Relaxed structures: Mg3MnN3

One point defect at a time was put into Mg3MnN3: N vacancy (5-fold site); Mg vacancy (5-fold site); Mn vacancy. The perfect cell has 28 atoms. Its lattice was held, and the atoms relaxed.

Mg3MnN3 (Cmcm), spin-polarized, relaxed in r2SCAN:
{"group": "Cmcm", "cell": {"a": 7.752, "b": 9.627, "c": 4.32}, "sites": [["Mg", "4c", 0, 0.1055, 0.25], ["Mg", "8g", 0.2221, 0.39, 0.25], ["Mn", "4c", 0, 0.3038, 0.75], ["N", "4c", 0, 0.1185, 0.75], ["N", "8g", 0.204, 0.3831, 0.75]]}

Mg3MnN3 (Cmcm), spin-polarized, relaxed in PBEsol:
{"group": "Cmcm", "cell": {"a": 7.707, "b": 9.556, "c": 4.34}, "sites": [["Mg", "4c", 0, 0.3935, 0.75], ["Mg", "8g", 0.2196, 0.1116, 0.75], ["Mn", "4c", 0, 0.1965, 0.25], ["N", "4c", 0, 0.3815, 0.25], ["N", "8g", 0.2046, 0.117, 0.25]]}

Mg3MnN3 (Cmcm), spin-polarized, relaxed in r2SCAN+rVV10:
{"group": "Cmcm", "cell": {"a": 7.738, "b": 9.59, "c": 4.316}, "sites": [["Mg", "4c", 0, 0.3943, 0.75], ["Mg", "8g", 0.2219, 0.1105, 0.75], ["Mn", "4c", 0, 0.196, 0.25], ["N", "4c", 0, 0.3816, 0.25], ["N", "8g", 0.2047, 0.1171, 0.25]]}

Mg3MnN3 (Cmcm), spin-polarized, relaxed in PBE0:
{"group": "Cmcm", "cell": {"a": 7.776, "b": 9.647, "c": 4.301}, "sites": [["Mg", "4c", 0, 0.104, 0.25], ["Mg", "8g", 0.2242, 0.3907, 0.25], ["Mn", "4c", 0, 0.3039, 0.75], ["N", "4c", 0, 0.119, 0.75], ["N", "8g", 0.2029, 0.3825, 0.75]]}

A neutral N vacancy (5-fold site) in Mg3MnN3 (Cmcm), 28-atom cell, spin-polarized, relaxed in r2SCAN:
27
Lattice="3.876 4.8135 4.3204 -3.876 -4.8135 4.3204 3.876 -4.8135 4.3204" pbc="T T T"
Mg -0.094 -1 1.064
N 1.63 -3.54 3.24
Mn -0.035 -2.913 3.24
Mg 2.132 -1.233 3.24
N -0.081 -1.143 3.24
N 2.304 0.876 3.24
N 1.528 -5.748 5.433
Mg -1.656 -3.939 5.413
N 3.939 -3.661 5.443
Mg 1.752 -3.58 5.37
Mn 3.915 -1.878 5.427
N 2.26 -1.277 5.433
Mg -0.094 -1 5.416
Mg 2.22 0.875 5.388
Mg 1.67 -5.872 7.561
Mg 4.116 -3.828 7.561
Mn -0.083 -2.933 7.561
N -0.043 -1.067 7.561
Mg 2.078 -1.102 7.561
Mg 5.579 -0.864 7.561
N 2.301 1.056 7.561
N 1.528 -5.748 9.689
N 3.939 -3.661 9.679
Mn 3.915 -1.878 9.695
N 2.26 -1.277 9.688
Mg 1.752 -3.58 9.751
Mg 3.946 -3.786 11.881

A neutral N vacancy (5-fold site) in Mg3MnN3 (Cmcm), 28-atom cell, spin-polarized, relaxed in PBEsol:
27
Lattice="3.8534 4.778 4.3401 -3.8534 -4.778 4.3401 3.8534 -4.778 4.3401" pbc="T T T"
Mg -0.002 -1.019 1.078
Mn 0.006 -2.9 3.255
N -0.002 -1.135 3.255
Mg 2.183 -1.086 3.255
N 2.24 1.09 3.255
N -1.581 -5.906 5.421
Mg -1.68 -3.728 5.425
Mg 1.67 -3.683 5.411
Mn 3.853 -1.869 5.438
N 2.272 -1.128 5.429
Mg -0.002 -1.019 5.433
Mg 2.173 1.05 5.426
N 1.572 -5.861 5.453
N 3.836 -3.64 5.46
Mg 1.695 -5.997 7.595
Mg 3.977 -3.774 7.595
Mn -0.041 -2.92 7.595
N 0.022 -1.122 7.595
Mg 2.152 -1.013 7.595
Mg 5.566 -1.045 7.595
N 5.457 1.133 7.595
N 2.243 1.163 7.595
N 1.572 -5.861 9.737
N 3.836 -3.64 9.73
Mg 1.67 -3.683 9.779
Mn 3.853 -1.869 9.753
Mg 3.832 -3.77 11.935

A neutral N vacancy (5-fold site) in Mg3MnN3 (Cmcm), 28-atom cell, spin-polarized, relaxed in r2SCAN+rVV10:
27
Lattice="3.8688 4.7948 4.3156 -3.8688 -4.7948 4.3156 3.8688 -4.7948 4.3156" pbc="T T T"
Mg -0.074 -1.001 1.063
N 1.632 -3.546 3.237
Mn -0.026 -2.906 3.237
Mg 2.136 -1.206 3.237
N -0.065 -1.139 3.237
N 2.282 0.91 3.237
N 1.539 -5.754 5.426
Mg -1.665 -3.889 5.406
Mg 1.741 -3.586 5.368
N 3.916 -3.647 5.436
Mn 3.9 -1.868 5.419
N 2.253 -1.25 5.422
Mg -0.074 -1.001 5.41
Mg 2.204 0.906 5.382
Mg 1.679 -5.896 7.552
Mg 4.084 -3.809 7.552
Mn -0.068 -2.931 7.552
N -0.029 -1.07 7.552
Mg 2.086 -1.081 7.552
Mg 5.578 -0.897 7.552
N 2.28 1.082 7.552
N 1.539 -5.754 9.679
Mg 1.741 -3.586 9.737
N 3.916 -3.647 9.669
Mn 3.9 -1.868 9.685
N 2.253 -1.25 9.682
Mg 3.918 -3.773 11.868

A neutral N vacancy (5-fold site) in Mg3MnN3 (Cmcm), 28-atom cell, spin-polarized, relaxed in PBE0:
27
Lattice="3.888 4.8235 4.3008 -3.888 -4.8235 4.3008 3.888 -4.8235 4.3008" pbc="T T T"
Mg -0.109 -0.99 1.057
N 1.624 -3.53 3.226
Mn -0.04 -2.918 3.226
N -0.091 -1.152 3.226
Mg 2.122 -1.247 3.226
N 2.316 0.824 3.226
Mg 1.775 -3.58 5.339
N 1.514 -5.747 5.408
Mg -1.662 -3.972 5.396
N 3.959 -3.66 5.42
Mn 3.93 -1.882 5.405
N 2.275 -1.301 5.422
Mg -0.109 -0.99 5.395
Mg 2.226 0.851 5.357
Mg 1.686 -5.873 7.526
Mg 4.153 -3.857 7.526
Mn -0.107 -2.932 7.526
Mg 2.061 -1.091 7.526
N -0.044 -1.044 7.526
Mg 5.611 -0.832 7.526
N 2.322 1.059 7.526
N 1.514 -5.747 9.645
N 3.959 -3.66 9.633
Mn 3.93 -1.882 9.647
N 2.275 -1.301 9.631
Mg 1.775 -3.58 9.714
Mg 3.975 -3.798 11.827

A neutral N vacancy (5-fold site) in Mg3MnN3 (Cmcm), 28-atom cell, spin-polarized, relaxed in HSE06:
27
Lattice="3.8877 4.8228 4.3006 -3.8877 -4.8228 4.3006 3.8877 -4.8228 4.3006" pbc="T T T"
Mg -0.109 -0.989 1.057
N 1.625 -3.528 3.225
Mn -0.04 -2.918 3.225
N -0.091 -1.152 3.225
Mg 2.121 -1.249 3.225
N 2.317 0.823 3.225
Mg 1.777 -3.578 5.338
N 1.515 -5.744 5.409
Mg -1.663 -3.974 5.395
N 3.959 -3.66 5.42
Mn 3.93 -1.881 5.405
N 2.273 -1.303 5.423
Mg -0.109 -0.989 5.394
Mg 2.225 0.849 5.357
Mg 1.687 -5.876 7.526
Mg 4.154 -3.857 7.526
Mn -0.107 -2.931 7.526
Mg 2.06 -1.091 7.526
N -0.045 -1.044 7.526
Mg 5.61 -0.83 7.526
N 2.32 1.059 7.526
N 1.515 -5.744 9.643
N 3.959 -3.66 9.632
Mn 3.93 -1.881 9.647
N 2.273 -1.303 9.629
Mg 1.777 -3.578 9.714
Mg 3.975 -3.797 11.827

A neutral Mg vacancy (5-fold site) in Mg3MnN3 (Cmcm), 28-atom cell, spin-polarized, relaxed in r2SCAN:
{"group": "Imm2", "cell": {"a": 7.752, "b": 8.641, "c": 9.627}, "sites": [["Mg", "2a", 0, 0, 0.1027], ["Mg", "4c", 0.2207, 0.5, 0.3792], ["Mg", "4c", 0.2314, 0, 0.397], ["Mg", "4d", 0, 0.2561, 0.9028], ["Mg", "8e", 0.2299, 0.2459, 0.6126], ["Mn", "2a", 0, 0, 0.6965], ["Mn", "2b", 0, 0.5, 0.6803], ["Mn", "4d", 0, 0.2436, 0.3072], ["N", "2a", 0, 0, 0.8814], ["N", "2b", 0, 0.5, 0.8615], ["N", "4c", 0.1931, 0, 0.6206], ["N", "4c", 0.1981, 0.5, 0.6083], ["N", "4d", 0, 0.2364, 0.1242], ["N", "8e", 0.2067, 0.2479, 0.3855]]}

A neutral Mg vacancy (5-fold site) in Mg3MnN3 (Cmcm), 28-atom cell, spin-polarized, relaxed in PBEsol:
{"group": "Imm2", "cell": {"a": 7.707, "b": 8.68, "c": 9.556}, "sites": [["Mg", "2a", 0, 0, 0.1045], ["Mg", "4c", 0.2176, 0.5, 0.3777], ["Mg", "4c", 0.2282, 0, 0.3948], ["Mg", "4d", 0, 0.256, 0.9021], ["Mg", "8e", 0.2266, 0.2467, 0.6143], ["Mn", "2a", 0, 0, 0.6965], ["Mn", "2b", 0, 0.5, 0.6807], ["Mn", "4d", 0, 0.2431, 0.3074], ["N", "2a", 0, 0, 0.8817], ["N", "2b", 0, 0.5, 0.8622], ["N", "4c", 0.1938, 0, 0.6197], ["N", "4c", 0.2004, 0.5, 0.6082], ["N", "4d", 0, 0.2386, 0.125], ["N", "8e", 0.2068, 0.2481, 0.3853]]}

A neutral Mg vacancy (5-fold site) in Mg3MnN3 (Cmcm), 28-atom cell, spin-polarized, relaxed in r2SCAN+rVV10:
{"group": "Imm2", "cell": {"a": 7.738, "b": 8.631, "c": 9.59}, "sites": [["Mg", "2a", 0, 0, 0.1031], ["Mg", "4c", 0.2202, 0.5, 0.3786], ["Mg", "4c", 0.2309, 0, 0.3963], ["Mg", "4d", 0, 0.2561, 0.9027], ["Mg", "8e", 0.2297, 0.2461, 0.613], ["Mn", "2a", 0, 0, 0.6962], ["Mn", "2b", 0, 0.5, 0.6804], ["Mn", "4d", 0, 0.2437, 0.3074], ["N", "2a", 0, 0, 0.8814], ["N", "2b", 0, 0.5, 0.862], ["N", "4c", 0.1935, 0, 0.6207], ["N", "4c", 0.1988, 0.5, 0.6086], ["N", "4d", 0, 0.237, 0.1241], ["N", "8e", 0.2073, 0.248, 0.3854]]}

A neutral Mn vacancy in Mg3MnN3 (Cmcm), 28-atom cell, spin-polarized, relaxed in r2SCAN:
{"group": "Imm2", "cell": {"a": 7.752, "b": 8.641, "c": 9.627}, "sites": [["Mg", "2a", 0, 0, 0.1031], ["Mg", "2b", 0, 0.5, 0.1074], ["Mg", "4c", 0.2247, 0.5, 0.4007], ["Mg", "4c", 0.2386, 0.5, 0.8278], ["Mg", "4d", 0, 0.2606, 0.9042], ["Mg", "8e", 0.2237, 0.2594, 0.6095], ["Mn", "2a", 0, 0, 0.6999], ["Mn", "4d", 0, 0.2526, 0.3122], ["N", "2a", 0, 0, 0.8823], ["N", "2b", 0, 0.5, 0.8998], ["N", "4c", 0.1981, 0, 0.6319], ["N", "4c", 0.2338, 0.5, 0.6148], ["N", "4d", 0, 0.259, 0.1292], ["N", "8e", 0.1999, 0.2453, 0.3829]]}

A neutral Mn vacancy in Mg3MnN3 (Cmcm), 28-atom cell, spin-polarized, relaxed in PBEsol:
{"group": "Imm2", "cell": {"a": 7.707, "b": 8.68, "c": 9.556}, "sites": [["Mg", "2a", 0, 0, 0.1034], ["Mg", "2b", 0, 0.5, 0.1092], ["Mg", "4c", 0.2216, 0.5, 0.4002], ["Mg", "4c", 0.2447, 0.5, 0.8341], ["Mg", "4d", 0, 0.2609, 0.9021], ["Mg", "8e", 0.2208, 0.2608, 0.6114], ["Mn", "2a", 0, 0, 0.6971], ["Mn", "4d", 0, 0.2543, 0.3114], ["N", "2a", 0, 0, 0.8801], ["N", "2b", 0, 0.5, 0.8993], ["N", "4c", 0.1982, 0, 0.6261], ["N", "4c", 0.2328, 0.5, 0.6167], ["N", "4d", 0, 0.2581, 0.1284], ["N", "8e", 0.2013, 0.2465, 0.3827]]}

A neutral Mn vacancy in Mg3MnN3 (Cmcm), 28-atom cell, spin-polarized, relaxed in r2SCAN+rVV10:
{"group": "Imm2", "cell": {"a": 7.738, "b": 8.631, "c": 9.59}, "sites": [["Mg", "2a", 0, 0, 0.1032], ["Mg", "2b", 0, 0.5, 0.1075], ["Mg", "4c", 0.2243, 0.5, 0.4007], ["Mg", "4c", 0.24, 0.5, 0.8296], ["Mg", "4d", 0, 0.2606, 0.9036], ["Mg", "8e", 0.2233, 0.2597, 0.6101], ["Mn", "2a", 0, 0, 0.6987], ["Mn", "4d", 0, 0.253, 0.3123], ["N", "2a", 0, 0, 0.8816], ["N", "2b", 0, 0.5, 0.8995], ["N", "4c", 0.1982, 0, 0.6301], ["N", "4c", 0.2337, 0.5, 0.6154], ["N", "4d", 0, 0.2588, 0.1289], ["N", "8e", 0.2005, 0.2456, 0.3828]]}

A neutral Mn vacancy in Mg3MnN3 (Cmcm), 28-atom cell, spin-polarized, relaxed in PBE0:
{"group": "Imm2", "cell": {"a": 7.776, "b": 8.602, "c": 9.647}, "sites": [["Mg", "2a", 0, 0, 0.1029], ["Mg", "2b", 0, 0.5, 0.1047], ["Mg", "4c", 0.228, 0.5, 0.4022], ["Mg", "4c", 0.236, 0.5, 0.8255], ["Mg", "4d", 0, 0.2606, 0.9055], ["Mg", "8e", 0.2251, 0.2595, 0.6091], ["Mn", "2a", 0, 0, 0.7006], ["Mn", "4d", 0, 0.2524, 0.3121], ["N", "2a", 0, 0, 0.8825], ["N", "2b", 0, 0.5, 0.8987], ["N", "4c", 0.1957, 0, 0.6331], ["N", "4c", 0.2348, 0.5, 0.6149], ["N", "4d", 0, 0.2602, 0.13], ["N", "8e", 0.1972, 0.2457, 0.3828]]}

A neutral Mn vacancy in Mg3MnN3 (Cmcm), 28-atom cell, spin-polarized, relaxed in HSE06:
{"group": "Imm2", "cell": {"a": 7.775, "b": 8.601, "c": 9.646}, "sites": [["Mg", "2a", 0, 0, 0.1028], ["Mg", "2b", 0, 0.5, 0.1049], ["Mg", "4c", 0.2279, 0.5, 0.4019], ["Mg", "4c", 0.236, 0.5, 0.8255], ["Mg", "4d", 0, 0.2605, 0.9055], ["Mg", "8e", 0.2251, 0.2594, 0.6091], ["Mn", "2a", 0, 0, 0.7007], ["Mn", "4d", 0, 0.2523, 0.3122], ["N", "2a", 0, 0, 0.8826], ["N", "2b", 0, 0.5, 0.8987], ["N", "4c", 0.1959, 0, 0.6333], ["N", "4c", 0.2348, 0.5, 0.6148], ["N", "4d", 0, 0.2601, 0.13], ["N", "8e", 0.1973, 0.2456, 0.3828]]}
